Relaxed structures from a DFT study of acetic acid adsorbed on bare α-quartz SiO2(0001), closed by siloxane bridges

They can include metastable forms and reference structures, such as a clean host or a free molecule. Learned potentials proposed many of the starting structures, and made any amorphous part.

A slab (C2H18O79Si35), relaxed in r2SCAN+rVV10 with the first 56 atoms held:
134
Lattice="12.8783 0 0 -6.4392 11.153 0 0 0 29" pbc="T T F"
O 4.898 0.035 5
H 0.004 0.703 5.009
O 0.299 1.628 5
H 8.283 2.296 5.009
O 8.578 3.221 5
H 3.683 3.89 5.009
O 3.978 4.815 5
H -0.916 5.483 5.009
O -0.621 6.408 5
H 7.363 7.076 5.009
O 7.658 8.001 5
H 2.764 8.669 5.009
O 3.058 9.595 5
H -1.836 10.263 5.009
H 6.634 0.006 5.192
H 2.035 1.599 5.192
H 10.314 3.192 5.192
H 5.714 4.786 5.192
H 1.115 6.379 5.192
H -3.485 7.972 5.192
H 4.794 9.565 5.192
O 7.541 0.274 5.441
O 2.942 1.867 5.441
O -1.658 3.46 5.441
O 6.621 5.053 5.441
O 2.022 6.647 5.441
O -2.578 8.24 5.441
O 5.701 9.833 5.441
Si 4.106 0.968 6.098
Si -0.493 2.562 6.098
Si 7.786 4.155 6.098
Si 3.187 5.748 6.098
Si -1.413 7.341 6.098
Si 6.866 8.935 6.098
Si 2.267 10.528 6.098
O 9.677 0.513 6.697
O 5.077 2.107 6.697
O 0.478 3.7 6.697
O 8.757 5.293 6.697
O 4.157 6.887 6.697
O -0.442 8.48 6.697
O -5.042 10.073 6.697
O -0.869 1.538 7.291
O 7.41 3.131 7.291
O 2.81 4.724 7.291
O -1.789 6.317 7.291
O 6.49 7.911 7.291
O 1.891 9.504 7.291
O -2.709 11.097 7.291
Si 10.744 0.739 7.89
Si 6.144 2.333 7.89
Si 1.545 3.926 7.89
Si -3.054 5.519 7.89
Si 5.224 7.113 7.89
Si 0.625 8.706 7.89
Si -3.974 10.299 7.89
O 6.543 0.882 8.463
O 1.944 2.473 8.455
O 10.223 4.067 8.458
O 5.633 5.663 8.455
O 1.022 7.251 8.45
O -3.57 8.849 8.46
O 4.706 10.441 8.458
O 10.152 1.574 9.133
O 5.551 3.172 9.131
O 0.956 4.76 9.136
O -3.643 6.355 9.134
O 4.636 7.948 9.134
O 0.038 9.54 9.136
O -4.58 11.13 9.127
Si 1.856 1.476 9.712
Si 10.139 3.073 9.719
Si 5.543 4.672 9.718
Si 0.943 6.262 9.714
Si -3.654 7.855 9.72
Si 4.627 9.448 9.72
Si 0.025 11.04 9.723
O 7.709 0.239 10.693
O 0.543 1.59 10.662
O 3.101 1.81 10.682
O 8.829 3.179 10.671
O -1.494 3.427 10.689
O 4.231 4.799 10.662
O 6.787 5.018 10.692
O -0.368 6.367 10.666
O 2.186 6.628 10.68
O 7.912 7.96 10.671
O -2.411 8.206 10.692
O 3.316 9.553 10.672
O 5.871 9.805 10.689
O -1.285 11.141 10.676
Si 7.836 0.315 12.309
Si 0.514 1.438 12.285
Si 3.247 1.908 12.296
Si 8.787 3.027 12.297
Si -1.367 3.504 12.302
Si 4.194 4.614 12.289
Si 6.909 5.097 12.309
Si -0.407 6.214 12.29
Si 2.318 6.69 12.294
Si 7.87 7.804 12.296
Si -2.284 8.281 12.307
Si 3.276 9.397 12.296
Si 6 9.882 12.304
Si -1.329 10.989 12.302
O 4.302 3.054 12.639
O 8.866 1.475 12.71
O -0.324 4.657 12.699
O 7.942 6.254 12.71
O 3.351 7.842 12.707
O -1.253 9.437 12.714
O -5.846 11.041 12.705
O 2.829 5.259 12.833
O 3.76 0.491 12.859
O 6.383 0.59 12.942
O -0.827 2.094 12.86
O 1.787 2.212 12.918
O 7.443 3.683 12.86
O 10.061 3.785 12.935
O 5.455 5.383 12.934
O -1.754 6.863 12.855
O 0.866 6.964 12.933
O 6.527 8.467 12.858
O -3.737 8.559 12.939
O 1.93 10.053 12.859
O 4.546 10.157 12.937
H 1.397 4.059 14.306
O 1.194 4.184 15.248
O 3.352 3.585 15.407
C 2.318 3.913 15.939
C 2.108 4.065 17.414
H 1.731 5.064 17.636
H 1.349 3.356 17.747
H 3.04 3.885 17.939

A slab (C2H18O79Si35), relaxed in r2SCAN+rVV10 with the first 56 atoms held:
134
Lattice="12.8783 0 0 -6.4392 11.153 0 0 0 29" pbc="T T F"
O 4.898 0.035 5
H 0.004 0.703 5.009
O 0.299 1.628 5
H 8.283 2.296 5.009
O 8.578 3.221 5
H 3.683 3.89 5.009
O 3.978 4.815 5
H -0.916 5.483 5.009
O -0.621 6.408 5
H 7.363 7.076 5.009
O 7.658 8.001 5
H 2.764 8.669 5.009
O 3.058 9.595 5
H -1.836 10.263 5.009
H 6.634 0.006 5.192
H 2.035 1.599 5.192
H 10.314 3.192 5.192
H 5.714 4.786 5.192
H 1.115 6.379 5.192
H -3.485 7.972 5.192
H 4.794 9.565 5.192
O 7.541 0.274 5.441
O 2.942 1.867 5.441
O -1.658 3.46 5.441
O 6.621 5.053 5.441
O 2.022 6.647 5.441
O -2.578 8.24 5.441
O 5.701 9.833 5.441
Si 4.106 0.968 6.098
Si -0.493 2.562 6.098
Si 7.786 4.155 6.098
Si 3.187 5.748 6.098
Si -1.413 7.341 6.098
Si 6.866 8.935 6.098
Si 2.267 10.528 6.098
O 9.677 0.513 6.697
O 5.077 2.107 6.697
O 0.478 3.7 6.697
O 8.757 5.293 6.697
O 4.157 6.887 6.697
O -0.442 8.48 6.697
O -5.042 10.073 6.697
O -0.869 1.538 7.291
O 7.41 3.131 7.291
O 2.81 4.724 7.291
O -1.789 6.317 7.291
O 6.49 7.911 7.291
O 1.891 9.504 7.291
O -2.709 11.097 7.291
Si 10.744 0.739 7.89
Si 6.144 2.333 7.89
Si 1.545 3.926 7.89
Si -3.054 5.519 7.89
Si 5.224 7.113 7.89
Si 0.625 8.706 7.89
Si -3.974 10.299 7.89
O 1.022 7.25 8.45
O 6.543 0.881 8.461
O 1.944 2.472 8.454
O 10.223 4.067 8.458
O 5.631 5.662 8.455
O -3.57 8.849 8.46
O 4.708 10.441 8.459
O 10.149 1.573 9.132
O 5.553 3.171 9.132
O 0.957 4.76 9.136
O -3.643 6.355 9.134
O 4.636 7.949 9.134
O 0.037 9.54 9.135
O -4.577 11.131 9.129
Si 1.857 1.477 9.713
Si 10.136 3.072 9.717
Si 5.545 4.672 9.719
Si 0.943 6.263 9.714
Si -3.654 7.855 9.72
Si 4.627 9.448 9.72
Si 0.023 11.04 9.722
O 7.707 0.239 10.692
O 0.546 1.591 10.665
O 3.098 1.817 10.685
O 8.827 3.178 10.669
O -1.496 3.419 10.688
O 4.234 4.794 10.665
O 6.791 5.021 10.69
O -0.367 6.368 10.667
O 2.187 6.631 10.678
O 7.913 7.962 10.67
O -2.41 8.206 10.691
O 3.316 9.555 10.672
O 5.871 9.805 10.69
O -1.288 11.143 10.674
Si 7.835 0.316 12.307
Si 0.511 1.436 12.286
Si 3.248 1.91 12.297
Si 8.785 3.027 12.295
Si -1.369 3.505 12.301
Si 4.196 4.619 12.293
Si 6.912 5.099 12.306
Si -0.406 6.213 12.292
Si 2.318 6.691 12.293
Si 7.872 7.805 12.295
Si -2.282 8.281 12.307
Si 3.275 9.398 12.296
Si 6 9.88 12.304
Si -1.33 10.99 12.299
O 8.865 1.475 12.708
O 4.297 3.058 12.651
O -0.327 4.657 12.693
O 7.947 6.254 12.708
O 3.35 7.845 12.707
O -1.253 9.438 12.712
O -5.846 11.041 12.705
O 2.833 5.264 12.83
O 3.759 0.492 12.856
O 6.381 0.592 12.939
O -0.825 2.097 12.864
O 1.786 2.209 12.927
O 7.441 3.683 12.857
O 10.059 3.784 12.933
O 5.459 5.388 12.932
O -1.752 6.864 12.856
O 0.867 6.968 12.931
O 6.529 8.466 12.858
O -3.735 8.561 12.937
O 1.929 10.054 12.859
O 4.546 10.157 12.937
H 1.429 3.633 14.406
O 1.253 4.138 15.22
O 3.468 3.844 15.425
C 2.433 4.305 15.846
H 2.057 6.164 16.788
C 2.287 5.138 17.081
H 1.451 4.783 17.683
H 3.21 5.12 17.651

A slab (C2H18O79Si35), relaxed in r2SCAN+rVV10 with the first 56 atoms held:
134
Lattice="12.8783 0 0 -6.4392 11.153 0 0 0 29" pbc="T T F"
O 4.898 0.035 5
H 0.004 0.703 5.009
O 0.299 1.628 5
H 8.283 2.296 5.009
O 8.578 3.221 5
H 3.683 3.89 5.009
O 3.978 4.815 5
H -0.916 5.483 5.009
O -0.621 6.408 5
H 7.363 7.076 5.009
O 7.658 8.001 5
H 2.764 8.669 5.009
O 3.058 9.595 5
H -1.836 10.263 5.009
H 6.634 0.006 5.192
H 2.035 1.599 5.192
H 10.314 3.192 5.192
H 5.714 4.786 5.192
H 1.115 6.379 5.192
H -3.485 7.972 5.192
H 4.794 9.565 5.192
O 7.541 0.274 5.441
O 2.942 1.867 5.441
O -1.658 3.46 5.441
O 6.621 5.053 5.441
O 2.022 6.647 5.441
O -2.578 8.24 5.441
O 5.701 9.833 5.441
Si 4.106 0.968 6.098
Si -0.493 2.562 6.098
Si 7.786 4.155 6.098
Si 3.187 5.748 6.098
Si -1.413 7.341 6.098
Si 6.866 8.935 6.098
Si 2.267 10.528 6.098
O 9.677 0.513 6.697
O 5.077 2.107 6.697
O 0.478 3.7 6.697
O 8.757 5.293 6.697
O 4.157 6.887 6.697
O -0.442 8.48 6.697
O -5.042 10.073 6.697
O -0.869 1.538 7.291
O 7.41 3.131 7.291
O 2.81 4.724 7.291
O -1.789 6.317 7.291
O 6.49 7.911 7.291
O 1.891 9.504 7.291
O -2.709 11.097 7.291
Si 10.744 0.739 7.89
Si 6.144 2.333 7.89
Si 1.545 3.926 7.89
Si -3.054 5.519 7.89
Si 5.224 7.113 7.89
Si 0.625 8.706 7.89
Si -3.974 10.299 7.89
O 6.543 0.882 8.462
O 1.944 2.472 8.454
O 10.224 4.067 8.459
O 5.633 5.663 8.454
O 1.022 7.251 8.451
O -3.569 8.85 8.461
O 4.707 10.441 8.459
O 10.15 1.573 9.132
O 5.552 3.172 9.131
O 0.958 4.76 9.136
O -3.643 6.355 9.133
O 4.636 7.949 9.135
O 0.037 9.541 9.135
O -4.579 11.131 9.128
Si 1.856 1.477 9.712
Si 10.137 3.072 9.718
Si 5.545 4.673 9.718
Si 0.944 6.263 9.716
Si -3.653 7.855 9.72
Si 4.627 9.448 9.72
Si 0.024 11.04 9.723
O 7.708 0.238 10.693
O 0.545 1.591 10.664
O 3.098 1.813 10.684
O 8.828 3.178 10.67
O -1.495 3.421 10.689
O 4.234 4.798 10.662
O 6.791 5.019 10.69
O -0.366 6.366 10.669
O 2.187 6.63 10.681
O 7.913 7.962 10.671
O -2.409 8.205 10.692
O 3.317 9.553 10.673
O 5.871 9.805 10.69
O -1.287 11.143 10.675
Si 7.835 0.315 12.308
Si 0.512 1.437 12.286
Si 3.249 1.91 12.296
Si 8.785 3.026 12.296
Si -1.368 3.504 12.302
Si 4.197 4.618 12.289
Si 6.912 5.098 12.306
Si -0.405 6.212 12.294
Si 2.319 6.689 12.295
Si 7.872 7.804 12.295
Si -2.282 8.28 12.307
Si 3.276 9.397 12.297
Si 6.001 9.88 12.304
Si -1.329 10.99 12.301
O 4.302 3.057 12.641
O 8.866 1.474 12.709
O -0.327 4.656 12.698
O 7.947 6.253 12.708
O 3.351 7.843 12.708
O -1.252 9.438 12.713
O -5.845 11.041 12.705
O 2.835 5.262 12.832
O 3.76 0.493 12.858
O 6.383 0.591 12.94
O -0.824 2.097 12.864
O 1.786 2.21 12.924
O 7.442 3.683 12.858
O 10.059 3.783 12.934
O 5.459 5.387 12.932
O -1.752 6.864 12.858
O 0.868 6.966 12.934
O 6.529 8.466 12.859
O -3.735 8.56 12.938
O 1.93 10.053 12.86
O 4.547 10.157 12.937
H 1.418 3.679 14.395
O 1.262 4.129 15.244
O 3.466 3.744 15.407
C 2.45 4.205 15.872
H 2.024 5.957 16.994
C 2.34 4.929 17.177
H 3.299 4.921 17.685
H 1.573 4.466 17.798

A slab (C2H18O79Si35), relaxed in r2SCAN+rVV10 with the first 56 atoms held:
134
Lattice="12.8783 0 0 -6.4392 11.153 0 0 0 29" pbc="T T F"
O 4.898 0.035 5
H 0.004 0.703 5.009
O 0.299 1.628 5
H 8.283 2.296 5.009
O 8.578 3.221 5
H 3.683 3.89 5.009
O 3.978 4.815 5
H -0.916 5.483 5.009
O -0.621 6.408 5
H 7.363 7.076 5.009
O 7.658 8.001 5
H 2.764 8.669 5.009
O 3.058 9.595 5
H -1.836 10.263 5.009
H 6.634 0.006 5.192
H 2.035 1.599 5.192
H 10.314 3.192 5.192
H 5.714 4.786 5.192
H 1.115 6.379 5.192
H -3.485 7.972 5.192
H 4.794 9.565 5.192
O 7.541 0.274 5.441
O 2.942 1.867 5.441
O -1.658 3.46 5.441
O 6.621 5.053 5.441
O 2.022 6.647 5.441
O -2.578 8.24 5.441
O 5.701 9.833 5.441
Si 4.106 0.968 6.098
Si -0.493 2.562 6.098
Si 7.786 4.155 6.098
Si 3.187 5.748 6.098
Si -1.413 7.341 6.098
Si 6.866 8.935 6.098
Si 2.267 10.528 6.098
O 9.677 0.513 6.697
O 5.077 2.107 6.697
O 0.478 3.7 6.697
O 8.757 5.293 6.697
O 4.157 6.887 6.697
O -0.442 8.48 6.697
O -5.042 10.073 6.697
O -0.869 1.538 7.291
O 7.41 3.131 7.291
O 2.81 4.724 7.291
O -1.789 6.317 7.291
O 6.49 7.911 7.291
O 1.891 9.504 7.291
O -2.709 11.097 7.291
Si 10.744 0.739 7.89
Si 6.144 2.333 7.89
Si 1.545 3.926 7.89
Si -3.054 5.519 7.89
Si 5.224 7.113 7.89
Si 0.625 8.706 7.89
Si -3.974 10.299 7.89
O 6.543 0.882 8.462
O 1.943 2.472 8.454
O 10.224 4.067 8.458
O 5.633 5.663 8.453
O 1.021 7.25 8.451
O -3.569 8.849 8.46
O 4.707 10.441 8.458
O 10.152 1.573 9.133
O 5.552 3.172 9.131
O 0.958 4.76 9.136
O -3.643 6.355 9.133
O 4.637 7.949 9.135
O 0.037 9.541 9.135
O -4.58 11.13 9.127
Si 1.855 1.476 9.711
Si 10.138 3.073 9.718
Si 5.545 4.673 9.717
Si 0.944 6.262 9.715
Si -3.653 7.855 9.72
Si 4.627 9.448 9.72
Si 0.024 11.04 9.723
O 7.709 0.239 10.693
O 0.544 1.591 10.662
O 3.099 1.811 10.682
O 8.829 3.178 10.67
O -1.494 3.425 10.688
O 4.233 4.8 10.661
O 6.79 5.019 10.69
O -0.367 6.365 10.669
O 2.187 6.63 10.68
O 7.913 7.962 10.67
O -2.409 8.205 10.692
O 3.317 9.553 10.672
O 5.872 9.806 10.689
O -1.286 11.142 10.675
Si 7.836 0.315 12.308
Si 0.514 1.438 12.285
Si 3.249 1.91 12.293
Si 8.786 3.026 12.296
Si -1.368 3.504 12.302
Si 4.197 4.617 12.288
Si 6.911 5.098 12.306
Si -0.405 6.212 12.293
Si 2.319 6.69 12.294
Si 7.872 7.805 12.295
Si -2.282 8.28 12.307
Si 3.276 9.397 12.297
Si 6.001 9.882 12.304
Si -1.329 10.99 12.301
O 4.304 3.056 12.636
O 8.866 1.474 12.709
O -0.325 4.656 12.7
O 7.945 6.254 12.708
O 3.352 7.843 12.708
O -1.253 9.438 12.713
O -5.844 11.042 12.704
O 2.833 5.261 12.831
O 3.759 0.493 12.857
O 6.383 0.591 12.941
O -0.825 2.096 12.862
O 1.787 2.214 12.919
O 7.442 3.683 12.858
O 10.06 3.784 12.934
O 5.458 5.386 12.932
O -1.752 6.864 12.857
O 0.868 6.966 12.934
O 6.529 8.468 12.858
O -3.735 8.56 12.938
O 1.93 10.053 12.859
O 4.547 10.157 12.936
H 1.408 3.851 14.343
O 1.249 4.182 15.243
O 3.434 3.695 15.397
C 2.422 4.119 15.902
C 2.299 4.644 17.298
H 2.075 5.712 17.26
H 1.467 4.161 17.811
H 3.227 4.481 17.836

A slab (H14O77Si35), relaxed in r2SCAN+rVV10 with the first 56 atoms held:
126
Lattice="12.8783 0 0 -6.4392 11.153 0 0 0 25" pbc="T T F"
O 4.898 0.035 5
H 0.004 0.703 5.009
O 0.299 1.628 5
H 8.283 2.296 5.009
O 8.578 3.221 5
H 3.683 3.89 5.009
O 3.978 4.815 5
H -0.916 5.483 5.009
O -0.621 6.408 5
H 7.363 7.076 5.009
O 7.658 8.001 5
H 2.764 8.669 5.009
O 3.058 9.595 5
H -1.836 10.263 5.009
H 6.634 0.006 5.192
H 2.035 1.599 5.192
H 10.314 3.192 5.192
H 5.714 4.786 5.192
H 1.115 6.379 5.192
H -3.485 7.972 5.192
H 4.794 9.565 5.192
O 7.541 0.274 5.441
O 2.942 1.867 5.441
O -1.658 3.46 5.441
O 6.621 5.053 5.441
O 2.022 6.647 5.441
O -2.578 8.24 5.441
O 5.701 9.833 5.441
Si 4.106 0.968 6.098
Si -0.493 2.562 6.098
Si 7.786 4.155 6.098
Si 3.187 5.748 6.098
Si -1.413 7.341 6.098
Si 6.866 8.935 6.098
Si 2.267 10.528 6.098
O 9.677 0.513 6.697
O 5.077 2.107 6.697
O 0.478 3.7 6.697
O 8.757 5.293 6.697
O 4.157 6.887 6.697
O -0.442 8.48 6.697
O -5.042 10.073 6.697
O -0.869 1.538 7.291
O 7.41 3.131 7.291
O 2.81 4.724 7.291
O -1.789 6.317 7.291
O 6.49 7.911 7.291
O 1.891 9.504 7.291
O -2.709 11.097 7.291
Si 10.744 0.739 7.89
Si 6.144 2.333 7.89
Si 1.545 3.926 7.89
Si -3.054 5.519 7.89
Si 5.224 7.113 7.89
Si 0.625 8.706 7.89
Si -3.974 10.299 7.89
O 6.544 0.882 8.459
O 1.946 2.475 8.46
O 10.223 4.067 8.459
O 5.623 5.662 8.461
O 1.026 7.255 8.46
O -3.575 8.848 8.459
O 4.705 10.441 8.459
O 10.152 1.575 9.133
O 5.554 3.169 9.133
O 0.953 4.762 9.132
O -3.645 6.355 9.133
O 4.632 7.949 9.132
O 0.034 9.542 9.133
O -4.563 11.135 9.133
Si 1.864 1.481 9.721
Si 10.14 3.074 9.719
Si 5.541 4.668 9.721
Si 0.942 6.261 9.72
Si -3.657 7.854 9.72
Si 4.622 9.448 9.72
Si 0.022 11.041 9.72
O 7.704 0.242 10.69
O 0.551 1.586 10.67
O 3.106 1.835 10.693
O 8.828 3.179 10.669
O -1.494 3.428 10.69
O 4.23 4.77 10.673
O 6.785 5.021 10.691
O -0.37 6.366 10.669
O 2.186 6.613 10.691
O 7.909 7.958 10.669
O -2.414 8.209 10.69
O 3.31 9.553 10.67
O 5.865 9.801 10.69
O -1.29 11.146 10.67
Si 7.831 0.318 12.306
Si 0.507 1.432 12.295
Si 3.232 1.911 12.308
Si 8.786 3.025 12.294
Si -1.368 3.504 12.305
Si 4.187 4.619 12.298
Si 6.912 5.097 12.307
Si -0.412 6.213 12.294
Si 2.313 6.69 12.306
Si 7.867 7.805 12.295
Si -2.287 8.284 12.305
Si 3.267 9.399 12.295
Si 5.992 9.877 12.306
Si -1.332 10.993 12.295
O 8.862 1.474 12.709
O 4.261 3.068 12.715
O -0.337 4.661 12.709
O 7.942 6.254 12.71
O 3.343 7.848 12.709
O -1.256 9.441 12.709
O -5.856 11.033 12.71
O 3.761 0.495 12.859
O 6.378 0.598 12.936
O -0.839 2.088 12.856
O 1.778 2.189 12.938
O 7.44 3.681 12.857
O 10.057 3.783 12.935
O 2.842 5.276 12.86
O 5.458 5.375 12.939
O -1.759 6.868 12.856
O 0.859 6.97 12.936
O 6.52 8.46 12.856
O -3.741 8.564 12.935
O 1.921 10.055 12.856
O 4.538 10.156 12.936
